Relaxed structures from a DFT study of OH adsorbed on Si(111), with one CH3 on each top Si atom

They can include metastable forms and reference structures, such as a clean host or a free molecule. Learned potentials proposed many of the starting structures, and made any amorphous part.

A slab (C9H37OSi54, net moment 1 μB), relaxed in r2SCAN+rVV10 with the first 27 atoms held:
101
Lattice="11.531 0 0 -5.7655 9.9862 0 0 0 28" pbc="T T F"
H 1.919 1.111 5
H 5.762 1.111 5
H 9.606 1.111 5
H -0.003 4.44 5
H 3.841 4.44 5
H 7.684 4.44 5
H -1.925 7.769 5
H 1.919 7.769 5
H 5.762 7.769 5
Si 1.922 1.11 6.495
Si 5.766 1.11 6.495
Si 9.609 1.11 6.495
Si 0 4.438 6.495
Si 3.844 4.438 6.495
Si 7.687 4.438 6.495
Si -1.922 7.767 6.495
Si 1.922 7.767 6.495
Si 5.766 7.767 6.495
Si 0 0 7.28
Si 3.844 0 7.28
Si 7.687 0 7.28
Si -1.922 3.329 7.28
Si 1.922 3.329 7.28
Si 5.766 3.329 7.28
Si -3.844 6.657 7.28
Si 0 6.657 7.28
Si 3.844 6.657 7.28
Si 3.842 0.021 9.643
Si 11.519 0.003 9.629
Si 1.914 3.326 9.642
Si 5.756 3.328 9.631
Si 9.604 3.32 9.63
Si 0.017 6.649 9.64
Si 3.84 6.65 9.631
Si -3.835 6.662 9.594
Si 1.912 9.983 9.625
Si -0.006 2.217 10.439
Si 7.676 2.213 10.411
Si -1.926 5.549 10.376
Si 5.781 5.555 10.367
Si -3.849 8.871 10.376
Si -0.006 8.874 10.418
Si 3.831 8.871 10.406
Si 3.833 2.245 10.471
Si 1.937 5.529 10.468
Si -1.96 5.542 12.706
Si 5.833 5.575 12.682
Si -3.867 8.841 12.708
Si -0.016 2.206 12.8
Si 3.81 2.198 12.849
Si 7.666 2.206 12.758
Si 1.886 5.521 12.843
Si -0.018 8.868 12.769
Si 3.815 8.864 12.752
Si 7.679 4.426 13.521
Si -1.948 7.749 13.528
Si 5.742 7.752 13.504
Si 1.886 1.023 13.564
Si 5.755 1.096 13.585
Si 9.581 1.092 13.555
Si -0.09 4.446 13.561
Si 1.901 7.758 13.577
Si 3.391 4.173 14.062
O 4.803 4.907 14.656
C 7.698 4.403 15.424
H 4.676 5.506 15.403
C 5.68 7.706 15.412
C -1.948 7.778 15.431
C 1.847 0.749 15.459
C 5.761 1.103 15.487
C 9.573 1.096 15.461
C -0.318 4.575 15.456
C 1.916 7.79 15.485
H -1.34 4.876 15.674
H 4.668 7.463 15.748
H -3.866 9.668 15.664
H 9.944 2.046 15.847
H 1.788 3.222 15.826
H 8.395 3.651 15.794
C 2.707 3.789 15.784
H 6.704 4.16 15.796
H 7.993 5.368 15.838
H 6.373 6.968 15.821
H -1.204 7.091 15.833
H -2.921 7.493 15.835
H -1.715 8.779 15.797
H 10.204 0.301 15.861
H 6.467 0.376 15.891
H 4.772 0.85 15.873
H 8.563 0.957 15.85
H 0.929 1.134 15.906
H 6.027 2.09 15.867
H 0.351 5.324 15.881
H 2.502 6.961 15.886
H 0.905 7.703 15.886
H 2.351 8.716 15.864
H 5.922 8.672 15.851
H 2.685 1.22 15.966
H -0.133 3.636 15.975
H 3.482 3.236 16.322
H 2.541 4.728 16.32

A slab (C9H37OSi54, net moment 1 μB), relaxed in r2SCAN+rVV10 with the first 27 atoms held:
101
Lattice="11.531 0 0 -5.7655 9.9862 0 0 0 28" pbc="T T F"
H 1.919 1.111 5
H 5.762 1.111 5
H 9.606 1.111 5
H -0.003 4.44 5
H 3.841 4.44 5
H 7.684 4.44 5
H -1.925 7.769 5
H 1.919 7.769 5
H 5.762 7.769 5
Si 1.922 1.11 6.495
Si 5.766 1.11 6.495
Si 9.609 1.11 6.495
Si 0 4.438 6.495
Si 3.844 4.438 6.495
Si 7.687 4.438 6.495
Si -1.922 7.767 6.495
Si 1.922 7.767 6.495
Si 5.766 7.767 6.495
Si 0 0 7.28
Si 3.844 0 7.28
Si 7.687 0 7.28
Si -1.922 3.329 7.28
Si 1.922 3.329 7.28
Si 5.766 3.329 7.28
Si -3.844 6.657 7.28
Si 0 6.657 7.28
Si 3.844 6.657 7.28
Si 3.848 0.026 9.647
Si 11.52 0.006 9.629
Si 1.918 3.325 9.647
Si 5.751 3.31 9.629
Si 9.608 3.316 9.631
Si 0.022 6.646 9.646
Si -3.825 6.666 9.586
Si 3.819 6.658 9.629
Si 1.911 9.982 9.624
Si 5.774 5.554 10.302
Si 7.679 2.211 10.41
Si -1.927 5.545 10.374
Si -3.846 8.872 10.367
Si -0.004 8.871 10.424
Si 3.832 8.877 10.408
Si -0.001 2.218 10.451
Si 3.829 2.246 10.503
Si 1.938 5.52 10.495
Si 5.918 5.63 12.582
Si -1.962 5.541 12.701
Si -3.855 8.844 12.691
Si -0.009 2.204 12.818
Si 7.66 2.191 12.756
Si -0.011 8.864 12.775
Si 3.805 8.862 12.754
Si 3.818 2.232 12.894
Si 1.902 5.512 12.881
Si 7.673 4.412 13.514
Si -1.945 7.748 13.525
Si 5.745 7.774 13.502
Si 1.899 1.016 13.569
Si 5.749 1.089 13.596
Si 9.582 1.092 13.561
Si -0.096 4.45 13.57
Si 1.903 7.751 13.596
Si 3.362 4.176 14.208
H 5.193 5.442 14.647
O 4.539 4.919 15.126
C 1.84 0.634 15.445
C 7.626 4.412 15.413
C 5.695 7.728 15.402
C -1.91 7.79 15.425
C 5.77 1.084 15.497
C 9.546 1.118 15.464
C -0.401 4.626 15.451
C 1.97 7.767 15.499
H -1.422 4.959 15.615
H -3.892 9.544 15.585
H 1.587 3.035 15.677
H 4.764 7.281 15.748
H 8.531 0.979 15.839
H 9.907 2.076 15.838
C 2.481 3.63 15.78
H 8.316 3.664 15.805
H 6.623 4.176 15.768
H 7.91 5.38 15.827
H 6.517 7.148 15.827
H -1.11 7.158 15.807
H 5.756 8.737 15.803
H -1.73 8.807 15.775
H 6.449 0.328 15.893
H 10.173 0.333 15.889
H 4.774 0.867 15.884
H 0.923 1.005 15.906
H 6.07 2.059 15.884
H 0.269 5.37 15.882
H 2.591 6.941 15.854
H -2.847 7.446 15.864
H 0.976 7.658 15.934
H 2.402 8.695 15.875
H 2.677 1.066 15.987
H -0.258 3.701 16.006
H 3.219 3.071 16.36
H 2.248 4.53 16.35

A slab (C9H37OSi54, net moment 1 μB), relaxed in r2SCAN+rVV10 with the first 27 atoms held:
101
Lattice="11.531 0 0 -5.7655 9.9862 0 0 0 28" pbc="T T F"
H 1.919 1.111 5
H 5.762 1.111 5
H 9.606 1.111 5
H -0.003 4.44 5
H 3.841 4.44 5
H 7.684 4.44 5
H -1.925 7.769 5
H 1.919 7.769 5
H 5.762 7.769 5
Si 1.922 1.11 6.495
Si 5.766 1.11 6.495
Si 9.609 1.11 6.495
Si 0 4.438 6.495
Si 3.844 4.438 6.495
Si 7.687 4.438 6.495
Si -1.922 7.767 6.495
Si 1.922 7.767 6.495
Si 5.766 7.767 6.495
Si 0 0 7.28
Si 3.844 0 7.28
Si 7.687 0 7.28
Si -1.922 3.329 7.28
Si 1.922 3.329 7.28
Si 5.766 3.329 7.28
Si -3.844 6.657 7.28
Si 0 6.657 7.28
Si 3.844 6.657 7.28
Si -0.005 0.012 9.629
Si 3.842 0.014 9.638
Si -1.917 3.321 9.63
Si 1.92 3.329 9.643
Si 5.759 3.321 9.629
Si -3.838 6.66 9.607
Si 0.014 6.65 9.636
Si 3.84 6.66 9.628
Si 1.916 9.984 9.621
Si 7.685 2.214 10.405
Si -1.925 5.547 10.385
Si 5.767 5.545 10.382
Si -3.851 8.871 10.385
Si -0.004 8.874 10.407
Si 3.839 8.882 10.404
Si 0.003 2.223 10.454
Si 3.838 2.235 10.463
Si 1.94 5.54 10.455
Si 7.682 2.193 12.749
Si -1.948 5.54 12.717
Si 5.796 5.558 12.703
Si -3.868 8.845 12.716
Si 3.823 8.885 12.749
Si 0.017 2.223 12.819
Si 3.842 2.194 12.832
Si 1.919 5.564 12.821
Si -0.021 8.865 12.752
Si 7.672 4.409 13.524
Si -1.949 7.75 13.523
Si 5.729 7.752 13.525
Si 1.91 1.031 13.598
Si 5.771 1.083 13.569
Si 9.608 1.111 13.559
Si -0.048 4.467 13.583
Si 1.907 7.787 13.562
Si 3.395 4.172 14.064
O 2.223 3.455 15.067
H 5.362 5.306 15.336
C 7.787 4.356 15.42
C -1.916 7.796 15.424
C 5.691 7.817 15.424
C 1.881 0.747 15.486
C 5.783 1.05 15.473
C 9.562 1.123 15.465
C -0.248 4.643 15.477
C 4.459 4.745 15.526
C 1.929 7.817 15.469
H 8.65 3.758 15.708
H -1.234 5.02 15.739
H -3.818 9.676 15.727
H 8.538 1.043 15.833
H -1.125 7.158 15.814
H 4.723 7.487 15.799
H 2.371 8.742 15.842
H -1.733 8.812 15.774
H 5.851 8.838 15.762
H 6.389 0.226 15.85
H 10.138 0.297 15.884
H 4.771 0.922 15.859
H 0.958 1.146 15.909
H 6.184 1.978 15.882
H 9.981 2.052 15.852
H 6.907 3.9 15.867
H 0.491 5.348 15.865
H 7.906 5.352 15.852
H 2.522 6.987 15.858
H 6.461 7.19 15.878
H -2.861 7.459 15.853
H 0.923 7.732 15.879
H 2.705 1.269 15.966
H -0.096 3.687 15.979
H 2.19 3.788 15.966
H 4.72 3.835 16.076
H 3.826 5.346 16.188

A slab (C9H37OSi54, net moment 1 μB), relaxed in r2SCAN+rVV10 with the first 27 atoms held:
101
Lattice="11.531 0 0 -5.7655 9.9862 0 0 0 28" pbc="T T F"
H 1.919 1.111 5
H 5.762 1.111 5
H 9.606 1.111 5
H -0.003 4.44 5
H 3.841 4.44 5
H 7.684 4.44 5
H -1.925 7.769 5
H 1.919 7.769 5
H 5.762 7.769 5
Si 1.922 1.11 6.495
Si 5.766 1.11 6.495
Si 9.609 1.11 6.495
Si 0 4.438 6.495
Si 3.844 4.438 6.495
Si 7.687 4.438 6.495
Si -1.922 7.767 6.495
Si 1.922 7.767 6.495
Si 5.766 7.767 6.495
Si 0 0 7.28
Si 3.844 0 7.28
Si 7.687 0 7.28
Si -1.922 3.329 7.28
Si 1.922 3.329 7.28
Si 5.766 3.329 7.28
Si -3.844 6.657 7.28
Si 0 6.657 7.28
Si 3.844 6.657 7.28
Si 0 0.006 9.622
Si 3.838 0.009 9.629
Si 7.69 0.002 9.628
Si 1.935 3.323 9.637
Si 5.766 3.33 9.643
Si 9.595 3.319 9.635
Si -0.003 6.65 9.607
Si 3.855 6.656 9.629
Si 7.676 6.657 9.631
Si 0 2.224 10.407
Si -1.922 5.55 10.385
Si 1.92 5.556 10.385
Si -3.848 8.881 10.405
Si -0.004 8.876 10.382
Si 3.85 8.878 10.405
Si 3.86 2.215 10.462
Si 7.671 2.207 10.455
Si 5.766 5.543 10.454
Si -1.914 5.572 12.716
Si 1.907 5.583 12.716
Si -0.005 8.843 12.703
Si -3.862 8.89 12.749
Si 3.862 8.889 12.749
Si 0.003 2.24 12.752
Si 3.824 2.227 12.831
Si 7.706 2.214 12.821
Si 5.76 5.529 12.819
Si 0.001 4.468 13.523
Si -1.938 7.791 13.524
Si 1.93 7.806 13.525
Si 1.898 1.114 13.569
Si 9.636 1.112 13.563
Si 3.782 4.484 13.598
Si 7.736 4.465 13.585
Si 5.768 7.764 13.559
Si 5.762 1.629 14.063
O 5.725 3.005 15.066
H -0.007 9.345 15.331
C 0.027 4.422 15.425
C -2.039 7.721 15.421
C 2.009 7.806 15.424
C 5.722 0.421 15.525
C 1.861 1.125 15.473
C 9.647 1.08 15.469
C 7.992 4.552 15.479
C 3.551 4.654 15.487
C 5.803 7.804 15.465
H 2.604 5.131 15.727
H -2.718 5.217 15.737
H -2.987 7.269 15.709
H 10.227 0.237 15.846
H 0.843 1.019 15.849
H 0.816 3.757 15.777
H -0.921 4.058 15.818
H 0.208 5.411 15.849
H 2.818 7.16 15.758
H 6.239 8.735 15.83
H 2.205 8.809 15.799
H 2.459 0.312 15.886
H 8.632 0.981 15.855
H 10.074 1.997 15.879
H 2.261 2.065 15.857
H 8.233 3.561 15.867
H 4.362 5.25 15.909
H 6.406 6.982 15.853
H -1.234 7.123 15.853
H 1.085 7.448 15.882
H 4.802 7.71 15.884
H -1.998 8.711 15.867
H 6.054 2.874 15.957
H 3.586 3.68 15.969
H 7.09 4.9 15.981
H 4.799 0.647 16.069
H 6.554 0.669 16.192

A slab (C9H37OSi54, net moment 1 μB), relaxed in r2SCAN+rVV10 with the first 27 atoms held:
101
Lattice="11.531 0 0 -5.7655 9.9862 0 0 0 28" pbc="T T F"
H 1.919 1.111 5
H 5.762 1.111 5
H 9.606 1.111 5
H -0.003 4.44 5
H 3.841 4.44 5
H 7.684 4.44 5
H -1.925 7.769 5
H 1.919 7.769 5
H 5.762 7.769 5
Si 1.922 1.11 6.495
Si 5.766 1.11 6.495
Si 9.609 1.11 6.495
Si 0 4.438 6.495
Si 3.844 4.438 6.495
Si 7.687 4.438 6.495
Si -1.922 7.767 6.495
Si 1.922 7.767 6.495
Si 5.766 7.767 6.495
Si 0 0 7.28
Si 3.844 0 7.28
Si 7.687 0 7.28
Si -1.922 3.329 7.28
Si 1.922 3.329 7.28
Si 5.766 3.329 7.28
Si -3.844 6.657 7.28
Si 0 6.657 7.28
Si 3.844 6.657 7.28
Si 7.67 0.01 9.623
Si -1.905 3.317 9.63
Si 1.929 3.324 9.627
Si 5.764 3.323 9.631
Si -3.819 6.649 9.638
Si 0.012 6.65 9.631
Si 3.834 6.672 9.614
Si -5.765 9.984 9.627
Si -1.922 9.978 9.629
Si 0.021 2.208 10.406
Si 3.848 2.209 10.409
Si 7.698 2.229 10.411
Si -1.891 5.521 10.427
Si 1.943 5.536 10.398
Si 5.766 5.552 10.367
Si -3.843 8.865 10.403
Si -0.001 8.866 10.409
Si 3.833 8.892 10.373
Si 2.009 5.56 12.741
Si 5.484 5.753 12.668
Si 3.725 8.985 12.701
Si 0.037 2.193 12.754
Si 3.852 2.189 12.759
Si 7.655 2.194 12.761
Si -1.688 5.493 12.773
Si -3.865 8.828 12.751
Si -0.024 8.858 12.757
Si 9.61 1.155 13.543
Si 1.908 7.765 13.547
Si 5.605 7.935 13.5
Si 1.946 1.057 13.554
Si 5.76 1.077 13.57
Si 0.191 4.392 13.566
Si 3.862 4.391 13.565
O 6.976 5.431 13.591
H 7.492 6.278 13.567
Si -1.916 7.706 13.558
Si 8.205 4.17 13.778
C 9.672 1.026 15.446
C 5.702 7.789 15.401
C 1.96 1.052 15.461
C 5.779 1.064 15.475
C 0.203 4.388 15.469
C 3.961 4.439 15.464
C -1.906 7.699 15.466
C 1.939 7.761 15.453
H 10.199 0.118 15.741
C 8.147 4.138 15.665
H 6.284 6.913 15.697
H 2.542 0.211 15.841
H 6.377 0.231 15.85
H 2.405 1.97 15.85
H 0.844 3.588 15.845
H 4.64 3.663 15.824
H 4.335 5.402 15.813
H -1.25 6.91 15.839
H 2.55 6.94 15.831
H 4.71 7.7 15.846
H 2.349 8.694 15.841
H 6.187 8.668 15.83
H 0.949 0.969 15.863
H 4.769 0.962 15.875
H 8.67 0.989 15.877
H 10.202 1.873 15.884
H 6.206 1.987 15.869
H -0.795 4.228 15.876
H 2.985 4.269 15.919
H 0.581 5.334 15.859
H -2.905 7.526 15.871
H 0.931 7.643 15.856
H -1.544 8.651 15.859
H 7.095 4.087 15.959
H 8.668 3.304 16.127
H 8.553 5.068 16.069
